Relaxed structures: P63/mmc Zr3Al3C5(0001) on C2/m Zn2V2O7(110)

8 cells of Zr3Al3C5(0001) on 3 of Zn2V2O7(110), with [11-20] along [1-12]; the film is strained by +4.2% and −2.8% in the plane and −0.2% along its normal. The learned potential PET-MAD placed the film on the substrate, for up to three pairs of terminations. DFT then relaxed up to 6 Å on each side of the interface, with the rest of the substrate held and the rest of the film rigid, and the same atoms of each slab alone.

The interface (24 Al, 40 C, 84 O, 24 V, 24 Zn and 24 Zr atoms), relaxed in r2SCAN+rVV10:
220
Lattice="4.1871 5.263 0 -10.7157 5.263 0 0 0 48" pbc="T T F"
O -0.397 2.389 7.397
O -6.145 7.652 7.397
O -1.177 7.651 7.397
O -8.013 5.341 7.529
O -3.045 5.341 7.529
O 1.923 5.341 7.529
Zn -3.969 3.667 8.038
Zn 0.999 3.667 8.038
Zn -4.749 8.93 8.038
V -1.498 1.421 8.252
V -7.246 6.684 8.252
V -2.279 6.684 8.252
O -2.657 2.457 9.005
O -8.405 7.72 9.005
O -3.438 7.72 9.005
O -0.551 0.749 9.568
O -6.299 6.012 9.568
O -1.331 6.012 9.568
O -4.587 3.949 9.891
O 0.381 3.949 9.891
O -5.367 9.212 9.891
V -5.516 5.05 10.777
V -0.548 5.051 10.777
V -6.296 10.313 10.777
Zn -3.144 2.77 11.034
Zn 1.823 2.77 11.034
Zn -3.925 8.033 11.034
O -6.872 4.314 11.611
O -1.905 4.314 11.611
O 3.063 4.314 11.611
O -9.562 6.228 11.58
O -4.594 6.228 11.58
O 0.373 6.228 11.58
O -4.392 3.762 12.438
O 0.576 3.763 12.438
O -5.172 9.025 12.438
O -1.654 1.865 12.577
O -7.402 7.128 12.577
O -2.434 7.128 12.577
Zn -8.09 5.306 12.984
Zn -3.122 5.306 12.984
Zn 1.846 5.306 12.984
V -5.703 3.072 13.344
V -0.735 3.072 13.344
V -6.483 8.335 13.344
O -6.622 4.16 14.273
O -1.654 4.16 14.273
O -7.402 9.423 14.273
O 0.142 2.174 14.56
O -5.606 7.437 14.56
O -0.638 7.437 14.56
O -8.777 5.451 14.846
O -3.81 5.451 14.846
O 1.158 5.451 14.846
V -9.696 6.539 15.775
V -4.728 6.539 15.775
V 0.239 6.539 15.775
Zn -7.309 4.305 16.135
Zn -2.341 4.305 16.135
Zn 2.626 4.305 16.135
O -3.029 2.483 16.542
O 1.939 2.483 16.542
O -3.81 7.746 16.542
O -0.305 0.594 16.698
O -6.053 5.856 16.698
O -1.086 5.856 16.698
O -8.565 5.299 17.452
O -3.597 5.299 17.452
O 1.37 5.299 17.452
O -5.841 3.409 17.608
O -0.873 3.409 17.608
O -6.622 8.672 17.608
Zn -1.561 1.587 18.016
Zn -7.309 6.85 18.016
Zn -2.341 6.85 18.016
V -4.922 4.617 18.376
V 0.045 4.617 18.376
V -5.703 9.88 18.376
O -0.093 0.442 19.305
O -5.841 5.705 19.305
O -0.873 5.705 19.305
O -4.045 3.719 19.591
O 0.923 3.719 19.591
O -4.825 8.982 19.591
O -2.249 1.733 19.877
O -7.997 6.996 19.877
O -3.029 6.996 19.877
V -3.167 2.821 20.806
V 1.801 2.82 20.806
V -3.948 8.084 20.806
Zn -0.78 0.587 21.166
Zn -6.529 5.85 21.166
Zn -1.561 5.85 21.166
O -7.097 3.987 21.591
O -2.259 4.007 21.613
O 2.796 3.989 21.593
O 0.48 2.123 21.721
O -5.232 7.324 21.67
O -0.267 7.383 21.724
O -0.123 5.005 22.524
O -1.993 1.491 22.617
O -7.687 6.743 22.564
O -2.75 6.798 22.613
O -5.491 9.966 22.723
Zn -0.798 3.186 22.843
Zn -5.743 3.161 22.934
O -4.913 4.921 22.975
Zn -6.533 8.333 22.979
V 0.704 6.244 23.372
V -8.673 5.726 23.592
V -3.988 6.139 23.656
O -0.341 7.436 24.25
O -4.951 7.388 24.352
O 1.087 1.376 24.611
O -7.463 4.877 24.639
O 1.237 5.228 24.728
O -1.08 3.29 24.812
O -7.323 8.731 24.882
O -3.058 5.397 24.993
Zn -0.37 1.682 25.825
V 2.057 4.088 25.754
V -1.841 4.474 25.837
Zn -5.686 8.189 25.91
Zn -4.545 2.397 26.12
V -7.16 5 26.38
O 2.921 5.416 26.739
O 0.92 3.008 26.767
O -2.825 3.273 26.818
O -5.862 3.8 26.818
O -0.837 5.744 26.77
O -6.697 6.718 26.829
O -4.623 9.55 26.835
Al 0.763 2.664 28.529
Al 2.829 5.273 28.535
Al -0.471 5.798 28.546
Al -2.544 3.218 28.589
Al -5.711 3.856 28.624
Al -8.951 4.517 28.61
Al -6.815 7.118 28.593
Al -3.627 6.503 28.741
C 0.403 0.661 29.265
C 2.525 3.266 29.289
C -0.754 3.867 29.31
C -3.953 4.571 29.322
C -7.155 5.159 29.297
C 1.32 6.507 29.277
C -1.854 7.163 29.321
C -5.053 7.799 29.304
Zr -1.074 1.891 30.813
Zr -4.292 2.498 30.845
Zr 1.016 4.516 30.819
Zr -8.612 6.48 30.837
Zr -6.526 9.104 30.849
Zr -2.194 5.138 30.875
Zr -5.416 5.804 30.888
Zr -3.316 8.459 30.88
C 0.692 2.548 32.098
C -2.512 3.19 32.109
C -5.718 3.85 32.119
C -8.919 4.526 32.108
C 2.789 5.177 32.098
C -0.413 5.828 32.11
C -3.626 6.481 32.129
C -6.829 7.155 32.111
Zr 0.362 0.57 33.489
Zr 2.455 3.2 33.492
Zr -0.738 3.852 33.491
Zr -3.947 4.505 33.502
Zr -7.154 5.174 33.504
Zr 1.355 6.486 33.488
Zr -1.854 7.139 33.5
Zr -5.059 7.803 33.504
C -1.075 1.868 34.888
C -4.277 2.526 34.888
C 1.019 4.5 34.888
C -2.184 5.158 34.888
C -5.386 5.816 34.888
C -8.588 6.473 34.888
C -3.293 8.447 34.888
C -6.495 9.105 34.888
Zr 0.706 2.543 36.134
Zr -2.497 3.201 36.134
Zr -5.699 3.859 36.134
Zr -8.902 4.517 36.134
Zr 2.799 5.175 36.134
Zr -0.403 5.833 36.134
Zr -3.606 6.49 36.134
Zr -6.808 7.148 36.134
C 0.36 0.544 37.568
C 2.453 3.175 37.568
C -0.749 3.833 37.568
C -3.951 4.491 37.568
C -7.154 5.149 37.568
C 1.344 6.464 37.568
C -1.858 7.122 37.568
C -5.06 7.78 37.568
Al -1.07 1.859 38.435
Al -4.273 2.517 38.435
Al 1.023 4.491 38.435
Al -2.179 5.149 38.435
Al -5.381 5.806 38.435
Al -8.584 6.464 38.435
Al -3.288 8.438 38.435
Al -6.49 9.096 38.435
C -1.054 1.873 40.403
C -4.256 2.531 40.403
C 1.04 4.505 40.403
C -2.162 5.163 40.403
C -5.365 5.821 40.403
C -8.567 6.479 40.403
C -3.271 8.452 40.403
C -6.473 9.11 40.403
Al 0.344 0.517 40.592
Al 2.438 3.148 40.592
Al -0.765 3.806 40.592
Al -3.967 4.464 40.592
Al -7.169 5.122 40.592
Al 1.329 6.438 40.592
Al -1.873 7.096 40.592
Al -5.076 7.753 40.592

The strained slab of P63/mmc Zr3Al3C5(0001) alone (24 Al, 40 C and 24 Zr atoms), relaxed in r2SCAN+rVV10:
88
Lattice="4.1871 5.263 0 -10.7157 5.263 0 0 0 25.6" pbc="T T F"
Al 0.71 2.579 6.828
Al -2.492 3.237 6.828
Al -5.694 3.895 6.828
Al -8.897 4.553 6.828
Al 2.804 5.211 6.828
Al -0.399 5.869 6.828
Al -3.6 6.526 6.828
Al -6.803 7.185 6.828
C 0.404 0.626 7.323
C 2.497 3.257 7.324
C -0.704 3.915 7.324
C -3.908 4.573 7.324
C -7.11 5.231 7.324
C 1.388 6.547 7.323
C -1.814 7.205 7.324
C -5.015 7.862 7.323
Zr -1.081 1.874 9.065
Zr -4.284 2.532 9.065
Zr 1.012 4.505 9.065
Zr -2.19 5.163 9.065
Zr -5.393 5.821 9.065
Zr -8.595 6.479 9.065
Zr -3.299 8.453 9.065
Zr -6.501 9.11 9.065
C 0.704 2.553 10.264
C -2.498 3.211 10.264
C -5.7 3.869 10.264
C -8.903 4.527 10.264
C 2.798 5.184 10.264
C -0.404 5.842 10.264
C -3.607 6.5 10.264
C -6.809 7.158 10.264
Zr 0.38 0.577 11.663
Zr 2.474 3.208 11.663
Zr -0.729 3.866 11.663
Zr -3.931 4.524 11.663
Zr -7.133 5.182 11.663
Zr 1.365 6.498 11.663
Zr -1.837 7.156 11.663
Zr -5.04 7.813 11.663
C -1.06 1.887 13.05
C -4.263 2.545 13.05
C 1.033 4.518 13.05
C -2.169 5.176 13.05
C -5.372 5.834 13.05
C -8.574 6.492 13.05
C -3.278 8.466 13.05
C -6.48 9.123 13.05
Zr 0.72 2.562 14.296
Zr -2.482 3.22 14.296
Zr -5.685 3.877 14.296
Zr -8.887 4.535 14.296
Zr 2.814 5.193 14.296
Zr -0.389 5.851 14.296
Zr -3.591 6.509 14.296
Zr -6.793 7.167 14.296
C 0.374 0.562 15.73
C 2.468 3.194 15.73
C -0.735 3.852 15.73
C -3.937 4.509 15.73
C -7.139 5.167 15.73
C 1.359 6.483 15.73
C -1.843 7.141 15.73
C -5.046 7.799 15.73
Al -1.056 1.878 16.597
Al -4.258 2.536 16.597
Al 1.038 4.509 16.597
Al -2.164 5.167 16.597
Al -5.367 5.825 16.597
Al -8.569 6.483 16.597
Al -3.273 8.456 16.597
Al -6.476 9.114 16.597
C -1.039 1.892 18.565
C -4.241 2.55 18.565
C 1.055 4.524 18.565
C -2.148 5.181 18.565
C -5.35 5.839 18.565
C -8.552 6.497 18.565
C -3.257 8.471 18.565
C -6.459 9.129 18.565
Al 0.359 0.535 18.754
Al 2.452 3.167 18.754
Al -0.75 3.825 18.754
Al -3.952 4.483 18.754
Al -7.155 5.141 18.754
Al 1.344 6.456 18.754
Al -1.859 7.114 18.754
Al -5.061 7.772 18.754

The interface (24 Al, 40 C, 84 O, 24 V, 24 Zn and 24 Zr atoms), relaxed in r2SCAN+rVV10:
220
Lattice="4.1871 5.263 0 -10.7157 5.263 0 0 0 48" pbc="T T F"
O -0.397 2.389 7.306
O -6.145 7.652 7.306
O -1.177 7.651 7.306
O -8.013 5.341 7.438
O -3.045 5.341 7.438
O 1.923 5.341 7.438
Zn -3.969 3.667 7.946
Zn 0.999 3.667 7.946
Zn -4.749 8.93 7.946
V -1.498 1.421 8.16
V -7.246 6.684 8.16
V -2.279 6.684 8.16
O -2.657 2.457 8.914
O -8.405 7.72 8.914
O -3.438 7.72 8.914
O -0.551 0.749 9.476
O -6.299 6.012 9.476
O -1.331 6.012 9.476
O -4.587 3.949 9.8
O 0.381 3.949 9.8
O -5.367 9.212 9.8
V -5.516 5.05 10.686
V -0.548 5.051 10.686
V -6.296 10.313 10.686
Zn -3.144 2.77 10.942
Zn 1.823 2.77 10.942
Zn -3.925 8.033 10.942
O -6.872 4.314 11.519
O -1.905 4.314 11.519
O 3.063 4.314 11.519
O -9.562 6.228 11.488
O -4.594 6.228 11.488
O 0.373 6.228 11.488
O -4.392 3.762 12.347
O 0.576 3.763 12.347
O -5.172 9.025 12.347
O -1.654 1.865 12.486
O -7.402 7.128 12.486
O -2.434 7.128 12.486
Zn -8.09 5.306 12.893
Zn -3.122 5.306 12.893
Zn 1.846 5.306 12.893
V -5.703 3.072 13.253
V -0.735 3.072 13.253
V -6.483 8.335 13.253
O -6.622 4.16 14.182
O -1.654 4.16 14.182
O -7.402 9.423 14.182
O 0.142 2.174 14.468
O -5.606 7.437 14.468
O -0.638 7.437 14.468
O -8.777 5.451 14.755
O -3.81 5.451 14.755
O 1.158 5.451 14.755
V -9.696 6.539 15.683
V -4.728 6.539 15.683
V 0.239 6.539 15.683
Zn -7.309 4.305 16.043
Zn -2.341 4.305 16.043
Zn 2.626 4.305 16.043
O -3.029 2.483 16.451
O 1.939 2.483 16.451
O -3.81 7.746 16.451
O -0.305 0.594 16.607
O -6.053 5.856 16.607
O -1.086 5.856 16.607
O -8.565 5.299 17.361
O -3.597 5.299 17.361
O 1.37 5.299 17.361
O -5.841 3.409 17.517
O -0.873 3.409 17.517
O -6.622 8.672 17.517
Zn -1.561 1.587 17.924
Zn -7.309 6.85 17.924
Zn -2.341 6.85 17.924
V -4.922 4.617 18.284
V 0.045 4.617 18.284
V -5.703 9.88 18.284
O -0.093 0.442 19.213
O -5.841 5.705 19.213
O -0.873 5.705 19.213
O -4.045 3.719 19.5
O 0.923 3.719 19.5
O -4.825 8.982 19.5
O -2.249 1.733 19.786
O -7.997 6.996 19.786
O -3.029 6.996 19.786
V -3.167 2.821 20.715
V 1.801 2.82 20.715
V -3.948 8.084 20.715
Zn -0.78 0.587 21.075
Zn -6.529 5.85 21.075
Zn -1.561 5.85 21.075
O -7.159 4.027 21.471
O -2.187 3.993 21.503
O 2.79 3.975 21.473
O 0.545 2.1 21.645
O -5.212 7.29 21.627
O -0.278 7.401 21.627
O -2.837 6.874 22.372
O -1.804 1.402 22.531
O 0.196 4.832 22.588
O -7.734 6.704 22.586
O -5.691 10.017 22.556
O -4.954 4.903 22.654
Zn -5.769 3.119 22.782
Zn -0.799 3.159 22.816
V -4.306 6.318 23.232
Zn -6.898 8.503 23.204
V 1.463 5.511 23.515
V -8.956 5.814 23.458
O -5.455 7.325 24.16
O 2.472 4.319 24.263
O 0.798 1.508 24.433
O -8.054 4.701 24.574
O -3.29 5.683 24.618
O -1.297 3.664 24.721
O 0.829 6.523 24.681
O -5.823 3.081 24.789
V -2.133 4.893 25.611
V -7.085 3.838 25.694
Zn -0.476 2.064 25.76
Zn -4.255 2.377 25.902
Zn -5.69 7.008 26.035
O -1.256 6.113 26.538
O -3.905 7.93 26.548
O -3.154 3.888 26.614
O -6.247 5.084 26.59
O 2.688 5.901 26.649
O 0.632 3.455 26.663
O -7.157 8.167 26.686
V 2.28 4.128 26.887
Al -3.889 7.508 28.449
Al -1.697 1 28.461
Al 0.236 3.414 28.487
Al -2.971 4.05 28.509
Al -6.038 4.83 28.492
Al -0.901 6.558 28.462
Al -6.979 7.964 28.558
C 2.205 4.171 28.751
Al -9.22 5.453 28.819
C -3.261 2.11 28.867
C -4.216 5.57 28.897
C -2.056 8.14 28.901
C 0.097 1.536 28.975
C -1.131 4.698 28.985
C -7.418 6.141 29.011
C -5.291 8.801 28.994
Al -3.206 2.12 30.838
Al 0.028 1.53 30.909
Al 2.145 4.143 30.853
Al -1.093 4.756 30.899
Al -4.264 5.49 30.861
Al -7.433 6.124 30.936
Al -2.15 8.089 30.863
Al -5.346 8.72 30.921
C 2.453 6.103 31.732
C 0.389 3.498 31.761
C -2.845 4.139 31.782
C -6.012 4.819 31.794
C -9.226 5.478 31.782
C -0.742 6.772 31.787
C -3.915 7.449 31.794
C -7.142 8.121 31.761
Zr -1.384 2.864 33.187
Zr -4.573 3.518 33.176
Zr -7.767 4.175 33.192
Zr 0.714 5.489 33.182
Zr -2.482 6.151 33.182
Zr -5.671 6.806 33.204
Zr -8.887 7.464 33.193
Zr -6.791 10.093 33.184
C 0.049 1.533 34.497
C -3.153 2.191 34.497
C 2.143 4.165 34.497
C -1.06 4.822 34.497
C -4.262 5.48 34.497
C -7.464 6.138 34.497
C -2.168 8.112 34.497
C -5.371 8.77 34.497
Zr -1.723 0.872 35.88
Zr 0.371 3.503 35.88
Zr -2.832 4.161 35.88
Zr -6.034 4.819 35.88
Zr -9.236 5.477 35.88
Zr -0.738 6.792 35.88
Zr -3.94 7.45 35.88
Zr -7.143 8.108 35.88
C -1.4 2.843 37.28
C -4.602 3.501 37.28
C -7.804 4.159 37.28
C 0.694 5.475 37.28
C -2.509 6.133 37.28
C -5.711 6.791 37.28
C -8.913 7.449 37.28
C -6.82 10.08 37.28
Zr 0.019 1.505 38.476
Zr -3.183 2.163 38.476
Zr 2.112 4.137 38.476
Zr -1.09 4.795 38.476
Zr -4.292 5.453 38.476
Zr -7.495 6.11 38.476
Zr -2.199 8.084 38.476
Zr -5.401 8.742 38.476
C -1.704 0.91 40.268
C 0.39 3.542 40.268
C -2.812 4.2 40.268
C -6.015 4.858 40.268
C -9.217 5.515 40.268
C -0.719 6.831 40.268
C -3.921 7.489 40.268
C -7.123 8.147 40.268
Al -1.4 2.86 40.69
Al -4.603 3.518 40.69
Al -7.805 4.176 40.69
Al 0.693 5.491 40.69
Al -2.509 6.149 40.69
Al -5.711 6.807 40.69
Al -8.914 7.465 40.69
Al -6.82 10.097 40.69

The strained slab of P63/mmc Zr3Al3C5(0001) alone (24 Al, 40 C and 24 Zr atoms), relaxed in r2SCAN+rVV10:
88
Lattice="4.1871 5.263 0 -10.7157 5.263 0 0 0 25.6" pbc="T T F"
Al 0.343 3.448 6.827
Al -2.859 4.105 6.827
Al -6.061 4.763 6.827
Al -9.264 5.421 6.827
Al 2.437 6.079 6.827
Al -0.766 6.737 6.827
Al -3.968 7.394 6.827
Al -7.17 8.052 6.827
C 0.061 1.521 7.012
C -3.141 2.178 7.012
C 2.154 4.151 7.012
C -1.048 4.81 7.012
C -4.25 5.467 7.012
C -7.453 6.125 7.012
C -2.157 8.099 7.012
C -5.359 8.757 7.012
Al 0.042 1.497 8.983
Al -3.161 2.155 8.983
Al 2.135 4.129 8.983
Al -1.067 4.787 8.983
Al -4.269 5.444 8.983
Al -7.472 6.102 8.983
Al -2.176 8.076 8.983
Al -5.378 8.734 8.983
C -1.724 0.849 9.852
C 0.369 3.48 9.852
C -2.833 4.138 9.852
C -6.036 4.796 9.852
C -9.238 5.454 9.852
C -0.74 6.77 9.852
C -3.942 7.428 9.853
C -7.145 8.086 9.853
Zr -1.377 2.846 11.283
Zr -4.58 3.504 11.283
Zr -7.782 4.162 11.283
Zr 0.716 5.478 11.283
Zr -2.486 6.136 11.283
Zr -5.688 6.793 11.283
Zr -8.891 7.451 11.283
Zr -6.797 10.083 11.283
C 0.043 1.518 12.585
C -3.16 2.176 12.585
C 2.136 4.149 12.585
C -1.066 4.807 12.585
C -4.268 5.465 12.585
C -7.471 6.123 12.585
C -2.175 8.097 12.585
C -5.377 8.755 12.585
Zr -1.729 0.857 13.968
Zr 0.364 3.488 13.968
Zr -2.838 4.146 13.968
Zr -6.04 4.804 13.968
Zr -9.243 5.462 13.968
Zr -0.744 6.777 13.968
Zr -3.947 7.435 13.968
Zr -7.149 8.093 13.968
C -1.406 2.828 15.367
C -4.608 3.486 15.367
C -7.811 4.144 15.367
C 0.687 5.46 15.367
C -2.515 6.118 15.367
C -5.717 6.776 15.367
C -8.919 7.433 15.367
C -6.826 10.065 15.367
Zr 0.013 1.49 16.563
Zr -3.19 2.148 16.563
Zr 2.106 4.122 16.563
Zr -1.096 4.78 16.563
Zr -4.299 5.437 16.563
Zr -7.501 6.095 16.563
Zr -2.205 8.069 16.563
Zr -5.407 8.727 16.563
C -1.71 0.895 18.356
C 0.384 3.527 18.356
C -2.819 4.185 18.356
C -6.021 4.843 18.356
C -9.223 5.5 18.356
C -0.725 6.816 18.356
C -3.927 7.474 18.356
C -7.13 8.132 18.356
Al -1.407 2.845 18.778
Al -4.609 3.503 18.778
Al -7.811 4.161 18.778
Al 0.687 5.476 18.778
Al -2.515 6.134 18.778
Al -5.718 6.792 18.778
Al -8.92 7.45 18.778
Al -6.826 10.081 18.778
